Relaxed structures from a DFT study of interstitial H in amorphous In-Ga-Sn-Zn oxide (In:Ga:Sn:Zn = 2:1:1:2)

They can include metastable forms and reference structures, such as a clean host or a free molecule. Learned potentials proposed many of the starting structures, and made any amorphous part.

A periodic cell (Ga10HIn20O85Sn10Zn20, charge +1), relaxed in r2SCAN:
146
Lattice="12.0614 0 0 0 12.0614 0 0 0 12.0614" pbc="T T T"
O 2.079 2.852 0.14
Sn 0.165 10.227 0.137
O 5.073 10.453 0.077
In 5.467 1.565 0.173
O 7.252 2.672 0.186
O 0.515 8.179 0.28
O 3.585 0.557 0.555
O 2.702 5.772 0.607
O 11.307 3.011 0.853
O 3.612 8.339 0.897
In 1.108 4.47 0.996
Ga 2.038 7.453 0.99
O 6.567 7.935 1.035
Zn 6.697 10.155 1.064
O 6.511 5.087 1.241
Zn 11.566 1.161 1.428
O 6.337 0.184 1.669
Zn 8.338 0.193 1.826
O 4.736 2.839 1.795
Zn 3.983 10.913 1.8
Sn 2.864 2.05 1.857
O 9.898 7.367 1.919
Zn 9.756 9.328 1.865
In 7.909 6.48 2.034
Ga 4.982 8.009 2.043
Zn 7.342 3.388 2.111
Ga 10.45 3.938 2.156
O 11.764 10.071 2.16
O 8.109 10.155 2.349
O 8.834 4.617 2.388
Zn 4.917 4.683 2.398
O 11.799 5.16 2.417
O 1.18 1.081 2.478
O 10.085 0.659 2.706
O 2.174 3.767 2.774
O 1.519 7.439 2.777
O 4.379 6.603 3.134
O 5.132 9.555 3.055
O 2.408 10.427 3.1
O 3.746 0.609 3.159
O 7.742 1.81 3.301
Ga 1.073 9.2 3.412
Zn 10.875 11.185 3.538
In 5.814 0.792 3.626
In 11.332 6.753 3.572
O 10.735 3.098 3.799
O 7.246 7.33 3.844
Sn 1.962 0.119 4.087
O 6.06 4.567 4.085
Ga 9.441 1.758 4.163
Ga 2.547 6.678 4.31
O 11.635 8.623 4.343
In 7.251 9.462 4.306
In 0.802 3.668 4.362
O 9.336 10.478 4.574
O 0.281 11.335 4.829
O 0.953 5.821 4.889
Sn 5.659 6.392 4.859
O 1.788 1.912 5.037
O 2.394 8.485 4.969
O 5.96 11.124 5.018
In 4.117 9.816 5.091
O 5.214 1.954 5.25
O 10.081 6.095 5.186
Zn 9.895 4.187 5.341
H 9.04 11.123 5.271
O 3.747 5.833 5.502
O 10.256 1 5.721
O 8.557 2.888 5.679
O 5.608 8.291 5.658
Zn 10.346 9.134 5.707
O 2.989 11.576 5.793
In 6.521 3.44 5.854
O 11.713 3.838 6.154
In 3.419 1.884 6.306
O 8.382 8.744 6.31
Zn 8.538 6.762 6.36
Ga 11.635 12.017 6.393
O 6.857 5.643 6.46
Zn 1.294 8.42 6.505
O 8.192 11.676 6.601
Zn 6.146 0.021 6.778
In 11.615 5.947 6.851
O 11.466 8.057 6.999
O 10.725 10.588 7.142
Sn 8.939 1.353 7.31
O 2.203 3.24 7.418
O 3.874 9.434 7.374
O 6.984 1.809 7.488
In 3.141 5.124 7.452
O 5.037 3.914 7.585
Ga 8.408 10.146 7.594
O 0.43 0.876 7.708
O 1.687 6.709 7.696
O 4.455 0.752 7.754
O 9.523 5.889 7.847
In 5.7 8.492 7.827
Sn 0.173 2.924 7.91
In 2.925 11.278 7.988
O 1.381 9.702 8.114
O 10.141 2.671 8.162
O 4.531 6.593 8.236
O 6.603 10.42 8.261
Sn 6.212 5.486 8.489
Zn 2.924 8.135 8.526
O 11.889 4.828 8.611
Sn 11.491 9.367 8.609
O 7.237 7.266 8.732
Zn 9.261 4.285 8.897
In 5.546 2.235 8.962
O 9.345 9.382 9.035
Zn 9.296 7.234 9.225
O 9.057 0.328 9.283
O 7.219 3.966 9.298
O 2.227 0.884 9.817
O 2.546 4.628 9.773
In 0.907 6.191 9.777
O 11.348 7.672 9.773
O 3.909 10.958 9.839
O 0.403 2.609 9.945
Zn 0.236 0.61 10.041
O 5.307 8.737 10.044
O 11.469 10.781 10.064
Sn 5.892 10.759 10.225
O 2.627 7.464 10.329
O 6.366 0.693 10.408
Ga 2.447 2.765 10.37
O 4.376 2.701 10.598
O 5.84 5.806 10.632
Sn 9.395 10.8 10.642
O 9.331 3.643 10.748
In 8.489 1.729 10.816
In 3.829 5.789 10.919
Zn 11.207 3.656 11.007
In 6.903 7.734 10.978
O 8.787 6.798 11.13
O 7.576 9.966 11.107
Ga 2.864 11.857 11.128
Zn 3.645 9.109 11.159
Zn 7.182 4.478 11.427
O 11.947 5.47 11.533
O 2.085 10.3 11.675
In 10.712 7.226 11.913
O 0.112 0.152 12.004
O 9.137 0.173 12.046
O 10.259 9.505 12.004

A periodic cell (Ga10HIn20O85Sn10Zn20, charge +1), relaxed in HSE06:
146
Lattice="12.0614 0 0 0 12.0614 0 0 0 12.0614" pbc="T T T"
O 2.079 2.858 0.148
Sn 0.157 10.231 0.141
O 5.074 10.459 0.07
In 5.456 1.544 0.178
O 7.225 2.659 0.17
O 0.506 8.193 0.29
O 3.58 0.56 0.555
O 2.664 5.774 0.588
O 11.32 3.028 0.871
O 3.631 8.286 0.866
In 1.096 4.47 0.996
Ga 2.029 7.457 0.988
O 6.57 7.926 1.034
Zn 6.701 10.141 1.055
O 6.516 5.082 1.256
Zn 11.585 1.175 1.439
O 6.324 0.183 1.682
Zn 8.34 0.181 1.836
O 4.714 2.841 1.782
Zn 4.003 10.938 1.817
Sn 2.859 2.052 1.856
O 9.885 7.364 1.917
Zn 9.751 9.319 1.852
In 7.908 6.474 2.044
Ga 4.982 8.002 2.041
Zn 7.376 3.367 2.083
Ga 10.465 3.961 2.17
O 11.756 10.073 2.16
O 8.839 4.614 2.376
Zn 4.939 4.668 2.421
O 11.783 5.213 2.378
O 8.105 10.15 2.356
O 1.203 1.065 2.478
O 10.09 0.669 2.711
O 2.135 3.75 2.768
O 1.538 7.46 2.775
O 5.117 9.548 3.049
O 4.384 6.607 3.144
O 2.401 10.435 3.102
O 3.757 0.617 3.159
O 7.746 1.8 3.296
Ga 1.073 9.207 3.398
Zn 10.884 11.199 3.546
In 5.82 0.787 3.635
In 11.339 6.754 3.59
O 10.749 3.111 3.806
O 7.226 7.332 3.837
Sn 1.983 0.117 4.089
O 6.041 4.574 4.118
Ga 9.445 1.766 4.162
Ga 2.552 6.689 4.309
O 11.653 8.62 4.349
In 7.257 9.457 4.303
In 0.823 3.662 4.386
O 9.336 10.478 4.576
O 0.291 11.373 4.827
O 0.962 5.816 4.865
Sn 5.653 6.398 4.868
O 1.833 1.913 5.023
O 2.408 8.487 4.97
O 5.973 11.112 5.006
In 4.129 9.801 5.087
O 10.094 6.089 5.2
O 5.24 1.934 5.272
H 9.047 11.116 5.273
Zn 9.914 4.171 5.364
O 3.749 5.846 5.505
O 10.236 0.994 5.721
O 8.547 2.888 5.674
O 5.613 8.288 5.665
Zn 10.357 9.148 5.714
O 3.006 11.554 5.785
In 6.523 3.444 5.862
O 11.738 3.847 6.158
In 3.431 1.891 6.311
O 8.389 8.744 6.307
Zn 8.538 6.755 6.378
Ga 11.637 12.036 6.39
O 6.847 5.648 6.468
Zn 1.282 8.421 6.488
O 8.197 11.673 6.622
Zn 6.155 0.033 6.764
In 11.604 5.952 6.862
O 11.465 8.053 7.008
O 10.763 10.589 7.133
Sn 8.94 1.347 7.316
O 2.21 3.256 7.392
In 3.142 5.128 7.445
O 3.882 9.416 7.372
O 6.997 1.816 7.511
O 5.048 3.91 7.587
Ga 8.386 10.133 7.595
O 4.447 0.751 7.748
O 0.429 0.908 7.69
O 1.686 6.701 7.687
In 5.692 8.483 7.837
Sn 0.181 2.933 7.912
O 9.52 5.886 7.866
In 2.956 11.247 7.969
O 10.144 2.677 8.12
O 1.388 9.704 8.103
O 4.527 6.582 8.234
O 6.593 10.404 8.265
Sn 6.2 5.489 8.489
Zn 2.905 8.126 8.514
O 11.901 4.833 8.6
Sn 11.503 9.377 8.605
O 7.218 7.26 8.733
Zn 9.242 4.264 8.901
In 5.539 2.224 8.96
O 9.355 9.399 9.023
Zn 9.307 7.25 9.228
O 9.06 0.332 9.29
O 7.195 3.992 9.325
O 2.227 0.891 9.842
O 2.552 4.627 9.777
In 0.898 6.188 9.771
O 11.366 7.691 9.768
O 3.91 10.954 9.833
O 0.411 2.616 9.934
O 5.311 8.738 10.049
Zn 0.244 0.617 10.054
O 11.465 10.78 10.057
Sn 5.891 10.75 10.224
O 2.603 7.471 10.318
O 6.35 0.678 10.407
Ga 2.455 2.766 10.385
O 4.384 2.68 10.594
O 5.798 5.826 10.637
Sn 9.398 10.798 10.634
O 9.349 3.578 10.725
In 8.475 1.708 10.823
In 3.795 5.822 10.915
Zn 11.211 3.649 11.016
In 6.901 7.732 10.979
O 8.798 6.845 11.122
O 7.577 9.964 11.089
Ga 2.873 11.851 11.127
Zn 3.643 9.119 11.166
Zn 7.062 4.454 11.429
O 11.939 5.477 11.519
O 2.073 10.311 11.684
In 10.716 7.231 11.915
O 0.069 0.141 12.006
O 9.104 0.154 12.039
O 10.265 9.517 11.996

A periodic cell (Ga10In20O85Sn10Zn20), relaxed in r2SCAN:
145
Lattice="12.0614 0 0 0 12.0614 0 0 0 12.0614" pbc="T T T"
O 9.095 0.177 0
O 5.065 10.442 0.024
O 2.024 2.805 0.126
O 10.257 9.534 0.095
In 5.431 1.611 0.154
O 7.246 2.659 0.18
Sn 0.188 10.19 0.226
O 0.542 8.14 0.267
O 2.618 5.697 0.515
O 3.572 0.56 0.564
O 3.764 8.038 0.648
O 11.262 2.983 0.861
Ga 2.078 7.401 0.937
In 1.048 4.433 0.97
O 6.634 7.923 1.021
Zn 6.676 10.092 0.988
O 6.569 5.081 1.207
Zn 11.542 1.13 1.468
O 6.17 0.23 1.679
O 4.68 2.91 1.732
Zn 8.278 0.188 1.826
Zn 4.205 11.068 1.841
Sn 2.839 2.059 1.855
O 9.917 7.361 1.949
Ga 5.008 7.989 1.981
Zn 7.365 3.368 2.094
In 7.938 6.46 2.055
Zn 9.615 9.305 2.071
Ga 10.446 3.947 2.166
O 12.004 10.025 2.246
O 7.962 10.301 2.313
Zn 4.967 4.7 2.367
O 11.753 5.218 2.361
O 1.178 1.041 2.479
O 8.83 4.593 2.482
O 2.104 3.751 2.749
O 1.663 7.427 2.734
O 10.111 0.541 2.756
O 5.112 9.538 2.958
O 4.439 6.574 3.094
O 3.74 0.702 3.198
O 7.786 1.745 3.237
O 2.577 10.428 3.247
Ga 1.249 9.168 3.404
In 11.389 6.789 3.591
Zn 10.899 11.057 3.579
In 5.829 0.805 3.666
O 10.762 3.063 3.782
O 7.276 7.329 3.844
Sn 1.964 0.121 4.106
O 6.122 4.555 4.057
O 9.572 9.714 4.09
Ga 9.478 1.696 4.15
Ga 2.613 6.612 4.292
In 7.385 9.48 4.339
In 0.801 3.644 4.379
O 12.014 8.508 4.564
O 0.998 5.767 4.832
Sn 5.695 6.385 4.839
O 0.296 11.318 4.865
O 2.567 8.377 4.993
In 4.146 9.81 5.03
O 5.963 11.101 4.99
O 1.779 1.912 5.056
O 10.105 6.1 5.179
O 5.23 1.968 5.271
Zn 9.883 4.187 5.28
O 3.8 5.724 5.462
O 8.565 2.862 5.624
O 5.627 8.274 5.639
O 10.286 0.995 5.721
Zn 10.371 9.06 5.675
O 3.013 11.623 5.817
In 6.538 3.454 5.862
O 11.695 3.83 6.161
In 3.424 1.852 6.313
Zn 1.163 8.395 6.32
O 8.341 8.778 6.342
Zn 8.547 6.79 6.369
Ga 11.618 11.98 6.408
O 6.874 5.63 6.455
O 8.162 11.696 6.549
Zn 6.16 12.047 6.795
In 11.595 5.912 6.873
O 11.352 8.007 7.05
O 10.658 10.553 7.12
Sn 8.934 1.34 7.27
O 2.195 3.2 7.439
In 3.13 5.098 7.434
O 3.905 9.449 7.354
O 7 1.849 7.491
O 5.03 3.913 7.587
O 1.632 6.657 7.62
Ga 8.493 10.209 7.575
O 0.401 0.84 7.731
O 4.48 0.737 7.768
O 9.507 5.866 7.843
In 5.735 8.512 7.794
Sn 0.154 2.89 7.914
O 1.337 9.681 7.983
In 2.922 11.251 7.968
O 10.119 2.649 8.155
O 4.515 6.597 8.194
O 6.63 10.444 8.251
Zn 2.869 8.112 8.363
Sn 6.19 5.494 8.48
O 11.86 4.79 8.634
Sn 11.48 9.343 8.608
O 7.244 7.25 8.717
Zn 9.236 4.263 8.885
In 5.542 2.237 8.951
O 9.349 9.376 9.058
Zn 9.31 7.226 9.221
O 9.067 0.276 9.284
O 7.199 3.978 9.305
O 2.213 0.86 9.845
O 2.547 4.633 9.759
In 0.887 6.171 9.772
O 11.341 7.663 9.797
O 3.889 10.933 9.828
O 0.379 2.578 9.949
O 5.333 8.735 10.001
Zn 0.231 0.578 10.083
O 11.481 10.73 10.087
O 2.582 7.494 10.205
Sn 5.9 10.758 10.188
O 6.356 0.698 10.397
Ga 2.432 2.763 10.367
O 4.356 2.683 10.58
O 5.82 5.813 10.616
O 9.302 3.612 10.735
Sn 9.42 10.772 10.694
In 8.458 1.693 10.788
In 3.808 5.879 10.886
Zn 11.175 3.637 10.995
In 6.909 7.721 10.957
O 8.799 6.797 11.127
Zn 3.632 9.109 11.072
O 7.58 9.954 11.095
Ga 2.869 11.829 11.146
Zn 7.196 4.473 11.403
O 11.893 5.448 11.513
O 2.102 10.273 11.723
In 10.707 7.24 11.949
O 0.06 0.108 12.035

A periodic cell (Ga10In20O85Sn10Zn20), relaxed in HSE06:
145
Lattice="12.0614 0 0 0 12.0614 0 0 0 12.0614" pbc="T T T"
O 5.083 10.449 0.013
O 2.03 2.813 0.136
O 10.264 9.543 0.084
In 5.42 1.598 0.156
O 7.222 2.648 0.162
Sn 0.181 10.194 0.223
O 0.532 8.152 0.274
O 2.6 5.71 0.506
O 3.57 0.56 0.559
O 3.752 8.045 0.656
O 11.282 2.998 0.882
Ga 2.067 7.41 0.937
In 1.051 4.437 0.974
O 6.621 7.904 1.009
Zn 6.701 10.045 0.956
O 6.571 5.074 1.22
Zn 11.562 1.14 1.476
O 6.156 0.237 1.696
O 4.662 2.907 1.723
Zn 8.277 0.169 1.835
Zn 4.261 11.09 1.838
Sn 2.837 2.053 1.855
O 9.903 7.356 1.946
Ga 5 7.983 1.981
Zn 7.398 3.348 2.062
In 7.934 6.452 2.061
Zn 9.626 9.298 2.075
Ga 10.469 3.964 2.184
O 12.003 10.036 2.238
O 11.752 5.255 2.337
O 7.956 10.284 2.307
O 8.839 4.589 2.443
Zn 4.986 4.682 2.39
O 1.201 1.02 2.478
O 2.076 3.728 2.744
O 1.677 7.449 2.734
O 10.111 0.559 2.757
O 5.102 9.531 2.952
O 4.442 6.576 3.103
O 3.748 0.703 3.198
O 7.784 1.741 3.238
O 2.572 10.426 3.277
Ga 1.24 9.176 3.393
In 11.396 6.776 3.613
Zn 10.908 11.077 3.58
In 5.829 0.807 3.676
O 10.773 3.078 3.796
O 7.256 7.334 3.831
Sn 1.982 0.119 4.11
Ga 9.475 1.708 4.147
O 6.108 4.565 4.087
O 9.57 9.737 4.086
Ga 2.62 6.625 4.29
In 7.395 9.476 4.328
In 0.825 3.643 4.4
O 12.009 8.507 4.55
O 1.014 5.761 4.804
Sn 5.689 6.391 4.847
O 0.301 11.355 4.864
O 1.817 1.913 5.041
O 2.572 8.376 5.002
In 4.151 9.798 5.01
O 5.976 11.09 4.976
O 10.118 6.091 5.196
O 5.245 1.956 5.288
Zn 9.908 4.168 5.318
O 3.803 5.737 5.466
O 8.555 2.866 5.623
O 5.628 8.269 5.645
O 10.255 0.986 5.718
Zn 10.375 9.083 5.675
O 3.027 11.615 5.819
In 6.537 3.457 5.868
O 11.725 3.848 6.172
In 3.43 1.849 6.318
Zn 1.16 8.397 6.314
O 8.353 8.78 6.331
Zn 8.543 6.786 6.388
Ga 11.613 12.001 6.405
O 6.864 5.634 6.461
O 8.159 11.699 6.587
Zn 6.162 12.05 6.787
In 11.579 5.922 6.9
O 11.359 8.012 7.05
O 10.686 10.557 7.114
Sn 8.93 1.341 7.276
O 2.201 3.212 7.416
In 3.13 5.099 7.424
O 3.904 9.424 7.353
O 7.01 1.863 7.509
O 5.039 3.911 7.592
O 1.628 6.641 7.618
Ga 8.472 10.195 7.579
O 0.392 0.875 7.712
O 4.478 0.736 7.763
In 5.719 8.5 7.8
Sn 0.161 2.902 7.921
O 9.504 5.87 7.863
O 1.344 9.68 7.986
In 2.956 11.217 7.951
O 10.12 2.659 8.115
O 4.508 6.581 8.196
O 6.618 10.423 8.252
Zn 2.851 8.097 8.366
Sn 6.179 5.494 8.477
O 11.864 4.793 8.636
Sn 11.489 9.353 8.6
O 7.221 7.245 8.713
In 5.535 2.227 8.948
Zn 9.222 4.246 8.892
O 9.358 9.389 9.045
Zn 9.321 7.244 9.226
O 9.069 0.281 9.293
O 7.186 4.006 9.322
O 2.543 4.624 9.767
In 0.88 6.167 9.776
O 11.359 7.679 9.789
O 3.897 10.937 9.82
O 2.212 0.87 9.866
O 0.382 2.584 9.943
O 5.334 8.736 10.006
Zn 0.236 0.583 10.092
O 11.471 10.732 10.073
O 2.57 7.484 10.208
Sn 5.903 10.75 10.185
O 6.344 0.685 10.393
Ga 2.436 2.759 10.381
O 4.363 2.67 10.574
O 5.786 5.824 10.616
O 9.315 3.553 10.718
Sn 9.425 10.771 10.687
In 8.445 1.673 10.794
In 3.782 5.88 10.879
In 6.902 7.71 10.947
Zn 11.177 3.633 11.01
O 8.807 6.838 11.118
Zn 3.635 9.114 11.086
O 7.586 9.946 11.069
Ga 2.878 11.825 11.14
Zn 7.104 4.453 11.402
O 11.89 5.457 11.511
O 2.084 10.281 11.701
O 0.021 0.096 12.035
In 10.708 7.247 11.951
O 9.062 0.155 12.053

A periodic cell (Ga10HIn20O85Sn10Zn20, charge -1), relaxed in r2SCAN:
146
Lattice="12.0614 0 0 0 12.0614 0 0 0 12.0614" pbc="T T T"
O 10.257 9.617 0.084
In 5.445 1.558 0.153
O 7.269 2.632 0.239
O 1.985 2.82 0.169
Sn 0.178 10.256 0.19
O 0.537 8.209 0.316
O 2.617 5.759 0.391
O 3.541 0.57 0.58
O 3.753 8.123 0.635
O 11.253 3.016 0.853
Ga 2.095 7.433 0.886
In 1.093 4.508 0.954
Zn 6.615 10.186 1.036
O 6.643 7.947 1.063
O 6.531 5.041 1.443
Zn 11.554 1.163 1.451
O 6.189 0.219 1.636
Zn 8.316 0.229 1.743
O 4.738 2.876 1.813
Zn 4.079 11.035 1.758
Sn 2.862 2.095 1.861
O 9.937 7.41 1.997
Ga 4.996 7.991 1.955
Zn 7.484 3.372 2.094
In 7.94 6.505 2.069
Zn 9.643 9.37 2.076
Ga 10.484 3.969 2.184
O 11.949 10.104 2.215
O 7.991 10.352 2.291
O 11.812 5.219 2.405
O 1.156 1.162 2.526
O 8.892 4.668 2.48
Zn 5.02 4.622 2.632
O 10.157 0.531 2.721
O 2.203 3.832 2.748
O 1.694 7.458 2.696
O 5.064 9.609 2.832
O 7.843 1.75 3.149
O 4.434 6.62 3.126
O 2.513 10.49 3.101
O 3.73 0.738 3.211
Ga 1.2 9.193 3.288
In 5.84 0.905 3.579
In 11.295 6.782 3.613
Zn 10.893 11.081 3.659
O 10.799 3.064 3.78
O 7.286 7.416 3.82
Sn 1.965 0.143 4.082
Ga 9.524 1.67 4.109
O 9.559 9.752 4.131
In 0.839 3.635 4.297
O 6.174 4.695 4.341
Ga 2.607 6.738 4.296
In 7.409 9.555 4.362
O 11.955 8.536 4.467
O 1.018 5.819 4.801
Sn 5.686 6.592 4.864
O 2.517 8.535 4.924
In 4.166 9.928 4.854
O 0.381 11.232 4.894
O 5.999 11.237 4.877
O 1.818 1.917 5.062
O 5.317 2.053 5.224
O 10.142 6.043 5.341
Zn 9.943 4.105 5.423
O 8.651 2.698 5.538
O 3.784 5.958 5.535
O 5.629 8.582 5.473
O 10.335 0.845 5.637
Zn 10.314 9.024 5.721
O 3.06 11.58 5.753
In 6.706 3.445 5.996
O 11.833 3.829 6.104
In 3.513 1.91 6.246
Zn 1.101 8.852 6.16
O 8.403 8.72 6.396
Ga 11.696 11.957 6.426
O 8.175 11.59 6.515
Zn 8.523 6.693 6.632
Zn 6.197 0.003 6.71
In 11.932 5.984 6.679
O 6.493 6.488 6.691
O 11.521 8.052 7.01
O 10.716 10.553 7.127
Sn 8.983 1.22 7.218
O 2.276 3.234 7.41
O 8.071 4.69 7.406
In 3.279 5.092 7.449
O 3.891 9.306 7.411
O 7.059 1.768 7.51
O 5.143 3.886 7.507
Ga 8.416 10.14 7.613
O 4.495 0.733 7.693
O 0.543 0.838 7.682
O 1.691 6.521 7.709
In 5.72 8.324 7.772
Sn 0.24 2.884 7.855
O 1.334 9.789 7.945
In 3.009 11.211 7.896
O 10.262 2.516 7.973
H 9.701 6.488 7.965
O 6.585 10.35 8.21
Zn 2.698 8.139 8.336
O 11.588 4.853 8.488
Zn 9.509 4.225 8.647
Sn 6.405 5.352 8.554
O 4.559 6.364 8.555
Sn 11.486 9.364 8.617
In 5.495 2.187 8.96
O 7.303 7.189 8.959
O 9.366 9.412 9.082
O 9.041 0.283 9.223
Zn 9.31 7.279 9.332
O 6.801 3.719 9.715
In 0.813 6.108 9.733
O 2.461 4.608 9.787
O 11.394 7.716 9.818
O 3.893 10.98 9.785
O 2.197 0.912 9.87
O 0.384 2.649 9.895
O 5.316 8.722 9.999
Zn 0.242 0.621 10.059
Sn 5.899 10.721 10.148
O 11.489 10.782 10.076
O 2.462 7.571 10.184
O 6.34 0.671 10.373
Ga 2.415 2.778 10.413
O 9.373 3.593 10.456
O 4.301 2.606 10.627
In 8.357 1.805 10.65
In 3.797 5.99 10.684
Sn 9.402 10.842 10.684
O 5.815 5.903 10.866
Zn 11.151 3.619 11.021
In 6.906 7.745 11.027
Zn 3.609 9.126 11.017
O 7.578 9.996 11.096
Ga 2.885 11.861 11.117
O 8.868 6.921 11.228
O 11.868 5.457 11.511
Zn 6.698 4.379 11.611
O 2.098 10.312 11.693
O 0.091 0.175 12.017
O 9.085 0.304 11.971
In 10.748 7.297 11.987
O 5.044 10.483 12.035

A periodic cell (Ga10HIn20O85Sn10Zn20, charge -1), relaxed in HSE06:
146
Lattice="12.0614 0 0 0 12.0614 0 0 0 12.0614" pbc="T T T"
In 5.436 1.544 0.134
O 10.259 9.614 0.072
O 7.235 2.658 0.168
O 1.99 2.819 0.196
Sn 0.169 10.255 0.177
O 0.515 8.218 0.304
O 2.589 5.769 0.42
O 3.533 0.569 0.563
O 3.682 8.194 0.701
O 11.259 3.022 0.866
Ga 2.057 7.433 0.895
In 1.088 4.501 0.959
O 6.65 7.936 1.112
Zn 6.572 10.212 1.084
Zn 11.608 1.173 1.476
O 6.569 5.011 1.504
O 6.272 0.236 1.563
Zn 8.37 0.192 1.744
Zn 3.939 10.958 1.681
O 4.738 2.858 1.806
Sn 2.875 2.085 1.869
Ga 4.984 7.971 1.938
Zn 7.538 3.338 2.034
O 9.94 7.395 2.009
In 7.948 6.484 2.115
Zn 9.662 9.36 2.083
Ga 10.524 3.969 2.219
O 11.933 10.093 2.198
O 8 10.326 2.299
O 11.832 5.23 2.411
O 8.922 4.647 2.473
O 1.193 1.17 2.586
Zn 5.042 4.602 2.645
O 10.186 0.536 2.725
O 1.656 7.463 2.705
O 2.202 3.815 2.753
O 5.04 9.619 2.767
O 7.868 1.741 3.129
O 4.431 6.632 3.138
O 2.482 10.51 3.074
O 3.77 0.711 3.18
Ga 1.191 9.207 3.277
In 5.871 0.852 3.498
In 11.327 6.789 3.615
Zn 10.932 11.094 3.667
O 10.848 3.046 3.797
O 7.316 7.379 3.874
Sn 2.045 0.16 4.129
Ga 9.536 1.666 4.105
O 9.58 9.776 4.136
In 0.892 3.617 4.328
Ga 2.595 6.762 4.3
O 6.108 4.696 4.393
In 7.449 9.538 4.367
O 11.959 8.554 4.467
O 1.027 5.822 4.813
In 4.204 9.908 4.752
O 6.058 11.205 4.791
Sn 5.664 6.608 4.87
O 2.523 8.556 4.899
O 0.42 11.295 4.903
O 1.996 1.953 5.074
O 5.444 1.901 5.248
O 10.167 6.037 5.336
Zn 9.992 4.083 5.427
O 5.625 8.587 5.443
O 8.671 2.696 5.516
O 3.771 5.995 5.548
O 10.296 0.808 5.64
Zn 10.329 9.06 5.735
O 3.116 11.46 5.72
In 6.742 3.419 5.954
O 11.874 3.831 6.109
Zn 1.11 8.905 6.143
In 3.629 2.096 6.314
O 8.411 8.74 6.385
Ga 11.699 11.984 6.431
Zn 6.179 0.173 6.534
Zn 8.539 6.712 6.568
O 8.121 11.613 6.565
In 11.937 5.997 6.681
O 6.475 6.535 6.698
O 11.54 8.06 7.008
O 10.751 10.563 7.126
Sn 8.987 1.212 7.236
O 8.048 4.692 7.343
O 2.244 3.291 7.434
O 5.056 3.783 7.372
In 3.255 5.12 7.437
O 7.1 1.834 7.546
O 3.89 9.21 7.461
Ga 8.361 10.139 7.622
O 4.503 0.752 7.656
O 0.511 0.891 7.672
O 1.675 6.508 7.74
In 5.713 8.315 7.822
In 3.114 11.146 7.827
O 10.251 2.543 7.918
Sn 0.227 2.907 7.88
O 1.349 9.799 7.945
H 9.658 6.492 7.963
O 6.582 10.269 8.257
Sn 6.409 5.355 8.447
Zn 2.628 8.142 8.385
O 11.56 4.869 8.476
Zn 9.48 4.218 8.619
O 4.574 6.251 8.599
Sn 11.494 9.369 8.608
In 5.505 2.184 8.964
O 7.247 7.144 9.008
O 9.368 9.425 9.06
O 9.065 0.282 9.226
Zn 9.271 7.318 9.331
O 6.673 3.835 9.68
In 0.781 6.094 9.749
O 3.911 11.016 9.75
O 2.407 4.592 9.845
O 11.396 7.727 9.804
O 2.166 0.942 9.896
O 0.332 2.658 9.906
O 5.296 8.714 10.036
Zn 0.224 0.63 10.075
O 11.482 10.771 10.076
O 2.451 7.534 10.214
Sn 5.899 10.705 10.16
O 6.347 0.662 10.354
Ga 2.398 2.77 10.439
O 9.326 3.549 10.412
O 4.295 2.575 10.614
In 8.363 1.754 10.669
In 3.764 5.944 10.698
Sn 9.398 10.817 10.676
Zn 11.093 3.632 11.037
Zn 3.601 9.107 11.036
O 5.707 5.984 11.116
In 6.874 7.729 11.072
O 7.573 9.994 11.094
Ga 2.892 11.867 11.083
O 8.86 6.954 11.225
O 11.838 5.46 11.522
Zn 6.631 4.411 11.613
O 2.09 10.329 11.674
O 0.077 0.161 12.032
O 9.103 0.276 11.957
In 10.73 7.306 11.984
O 5.025 10.493 12.022
